Relaxed structures: F-43m AlP(110) on C2/m Al2O3(100)

3 cells of AlP(110) on 4 of Al2O3(100), with [001] along [001]; the film is strained by +2.7% and +0.2% in the plane and −0.9% along its normal. The learned potential PET-MAD placed the film on the substrate, for up to three pairs of terminations. DFT then relaxed up to 6 Å on each side of the interface, with the rest of the substrate held and the rest of the film rigid, and the same atoms of each slab alone.

The interface (94 Al, 96 O and 30 P atoms), relaxed in r2SCAN+rVV10:
220
Lattice="0 5.6097 0 -11.6114 0 0 0 0 53.76" pbc="T T F"
O -10.16 1.139 6.571
O -7.257 1.139 6.571
O -4.354 1.139 6.571
O -1.451 1.139 6.571
O -10.161 4.311 6.596
O -7.258 4.311 6.596
O -4.355 4.311 6.596
O -1.452 4.311 6.596
Al -8.708 5.534 6.829
Al -5.805 5.534 6.829
Al -2.902 5.534 6.829
Al 0 5.534 6.829
Al -10.159 2.719 7.409
Al -7.256 2.719 7.409
Al -4.354 2.719 7.409
Al -1.451 2.719 7.409
O -8.708 2.703 8.424
O -5.805 2.703 8.424
O -2.902 2.703 8.424
O 0.001 2.703 8.424
O -8.708 5.559 8.648
O -5.805 5.559 8.648
O -2.902 5.559 8.648
O 0.001 5.559 8.648
Al -10.159 5.522 9.615
Al -7.256 5.522 9.615
Al -4.354 5.522 9.615
Al -1.451 5.522 9.615
Al -8.708 2.798 10.306
Al -5.805 2.798 10.306
Al -2.902 2.798 10.306
Al 0.001 2.798 10.306
O -10.159 3.965 10.399
O -7.256 3.965 10.399
O -4.354 3.965 10.399
O -1.451 3.965 10.399
O -10.159 1.454 10.504
O -7.256 1.454 10.504
O -4.353 1.454 10.504
O -1.451 1.454 10.504
O -8.709 2.636 12.252
O -5.806 2.636 12.252
O -2.903 2.636 12.252
O 0 2.636 12.252
O -8.709 0.106 12.38
O -5.806 0.106 12.38
O -2.903 0.106 12.38
O 0 0.106 12.38
Al -10.16 1.284 12.422
Al -7.257 1.284 12.422
Al -4.354 1.284 12.422
Al -1.451 1.284 12.422
Al -8.709 4.162 13.19
Al -5.806 4.162 13.19
Al -2.903 4.162 13.19
Al 0 4.162 13.19
O -10.16 4.113 14.172
O -7.257 4.113 14.172
O -4.354 4.113 14.172
O -1.451 4.113 14.172
O -10.16 1.406 14.281
O -7.257 1.406 14.281
O -4.354 1.406 14.281
O -1.451 1.406 14.281
Al -8.709 1.357 15.262
Al -5.806 1.357 15.262
Al -2.903 1.357 15.262
Al 0 1.357 15.262
Al -10.16 4.235 16.03
Al -7.257 4.235 16.03
Al -4.354 4.235 16.03
Al -1.451 4.235 16.03
O -8.709 5.413 16.072
O -5.806 5.413 16.072
O -2.903 5.413 16.072
O 0 5.413 16.072
O -8.709 2.883 16.201
O -5.806 2.883 16.201
O -2.903 2.883 16.201
O 0 2.883 16.201
O -10.16 4.061 17.954
O -7.257 4.061 17.954
O -4.354 4.061 17.954
O -1.451 4.061 17.954
O -10.16 1.531 18.082
O -7.257 1.531 18.082
O -4.354 1.531 18.082
O -1.451 1.531 18.082
Al -8.709 2.709 18.124
Al -5.806 2.709 18.124
Al -2.903 2.709 18.124
Al 0 2.709 18.124
Al -10.16 5.587 18.892
Al -7.257 5.587 18.892
Al -4.354 5.587 18.892
Al -1.451 5.587 18.892
O -8.709 5.538 19.874
O -5.806 5.538 19.874
O -2.903 5.538 19.874
O 0 5.538 19.874
O -8.709 2.831 19.983
O -5.806 2.831 19.983
O -2.903 2.831 19.983
O 0 2.831 19.983
Al -10.16 2.782 20.964
Al -7.257 2.782 20.964
Al -4.354 2.782 20.964
Al -1.451 2.782 20.964
Al -8.709 0.05 21.732
Al -5.806 0.05 21.732
Al -2.903 0.05 21.732
Al 0 0.05 21.732
O -10.16 1.228 21.774
O -7.257 1.228 21.774
O -4.354 1.228 21.774
O -1.451 1.228 21.774
O -10.16 4.308 21.902
O -7.257 4.308 21.902
O -4.354 4.308 21.902
O -1.451 4.308 21.902
O -8.677 5.479 23.631
O -0.031 5.479 23.631
O -8.67 2.961 23.734
O -0.038 2.961 23.734
O -5.772 5.494 23.697
O -2.936 5.494 23.697
Al -10.16 4.113 23.784
Al -7.239 4.135 23.832
Al -1.469 4.135 23.832
O -5.767 2.95 23.862
O -2.941 2.95 23.862
Al -4.354 4.149 23.886
Al -8.665 1.407 24.527
Al -0.043 1.407 24.527
Al -5.78 1.394 24.685
Al -2.928 1.395 24.685
O -10.16 1.404 25.398
O -7.259 1.347 25.594
O -1.449 1.347 25.595
O -10.16 4.267 25.581
O -7.238 4.263 25.683
O -1.47 4.263 25.683
O -4.354 1.312 25.759
O -4.354 4.261 25.876
Al -11.581 4.268 26.596
Al -8.739 4.268 26.596
Al -5.877 4.181 26.775
Al -2.832 4.182 26.775
Al -10.16 1.477 27.19
O -11.496 0.197 27.434
O -8.823 0.196 27.433
O -11.535 2.711 27.387
O -8.784 2.711 27.386
Al -7.431 1.45 27.471
Al -1.277 1.451 27.472
Al -4.354 1.662 27.624
O -5.913 2.593 27.552
O -2.795 2.594 27.553
O -6.115 5.519 27.949
O -2.595 5.52 27.949
Al -6.248 0.001 29.83
Al -2.463 0 29.83
P -8.158 1.317 29.986
P -4.355 1.307 29.99
P -0.554 1.318 29.987
Al -10.162 0.205 30.308
P -6.265 4.124 31.704
P -2.448 4.124 31.704
Al -8.158 2.734 31.816
Al -4.356 2.747 31.814
Al -0.554 2.734 31.817
P -10.162 4.049 31.808
P -8.222 1.312 33.715
P -4.357 1.314 33.703
P -0.491 1.312 33.715
Al -10.162 5.535 33.707
Al -6.286 5.527 33.657
Al -2.427 5.527 33.658
Al -8.227 2.728 35.604
Al -4.356 2.728 35.604
Al -0.486 2.728 35.604
P -10.162 4.123 35.605
P -6.292 4.123 35.605
P -2.421 4.123 35.605
P -8.227 1.318 37.519
P -4.356 1.318 37.519
P -0.486 1.318 37.519
Al -10.162 5.533 37.519
Al -6.291 5.533 37.519
Al -2.421 5.533 37.519
Al -8.227 2.728 39.434
Al -4.356 2.728 39.434
Al -0.486 2.728 39.434
P -10.162 4.123 39.434
P -6.292 4.123 39.434
P -2.421 4.123 39.434
P -8.227 1.318 41.349
P -4.356 1.318 41.349
P -0.486 1.318 41.349
Al -10.162 5.533 41.348
Al -6.291 5.533 41.348
Al -2.421 5.533 41.348
Al -8.225 2.741 43.239
Al -4.355 2.741 43.239
Al -0.484 2.741 43.239
P -10.162 4.144 43.275
P -6.291 4.144 43.275
P -2.421 4.144 43.275
P -8.228 1.313 45.163
P -4.357 1.313 45.163
P -0.487 1.313 45.163
Al -10.162 5.532 45.246
Al -6.291 5.532 45.246
Al -2.421 5.532 45.246
Al -8.231 3.133 46.629
Al -4.36 3.133 46.629
Al -0.49 3.133 46.629
P -10.167 4.245 47.231
P -6.296 4.245 47.231
P -2.426 4.245 47.231

The strained slab of F-43m AlP(110) alone (30 Al and 30 P atoms), relaxed in r2SCAN+rVV10:
60
Lattice="0 5.6097 0 -11.6114 0 0 0 0 30.72" pbc="T T F"
P -8.227 1.434 6.604
P -4.357 1.432 6.605
P -0.487 1.431 6.605
Al -10.163 0.323 7.208
Al -6.294 0.322 7.209
Al -2.423 0.321 7.208
Al -8.226 2.72 8.591
Al -4.356 2.72 8.59
Al -0.486 2.72 8.59
P -10.162 4.109 8.671
P -6.292 4.11 8.673
P -2.421 4.11 8.672
P -8.23 1.328 10.562
P -4.359 1.329 10.562
P -0.489 1.328 10.561
Al -10.166 5.533 10.599
Al -6.295 5.535 10.6
Al -2.425 5.534 10.599
Al -8.233 2.714 12.489
Al -4.363 2.714 12.489
Al -0.492 2.714 12.489
P -10.169 4.109 12.489
P -6.298 4.109 12.489
P -2.428 4.109 12.489
P -8.233 1.304 14.404
P -4.363 1.304 14.404
P -0.492 1.304 14.404
Al -10.169 5.519 14.404
Al -6.298 5.519 14.404
Al -2.428 5.519 14.404
Al -8.233 2.714 16.318
Al -4.363 2.714 16.318
Al -0.492 2.714 16.318
P -10.169 4.109 16.319
P -6.298 4.109 16.319
P -2.428 4.109 16.319
P -8.233 1.304 18.233
P -4.363 1.304 18.233
P -0.492 1.304 18.233
Al -10.169 5.519 18.233
Al -6.298 5.519 18.233
Al -2.428 5.519 18.233
Al -8.232 2.727 20.123
Al -4.362 2.727 20.123
Al -0.491 2.727 20.123
P -10.168 4.13 20.159
P -6.298 4.13 20.159
P -2.427 4.13 20.159
P -8.234 1.299 22.048
P -4.364 1.299 22.048
P -0.493 1.299 22.048
Al -10.168 5.518 22.131
Al -6.298 5.518 22.131
Al -2.427 5.518 22.131
Al -8.237 3.119 23.514
Al -4.367 3.119 23.514
Al -0.496 3.119 23.514
P -10.173 4.231 24.116
P -6.303 4.231 24.116
P -2.432 4.231 24.116
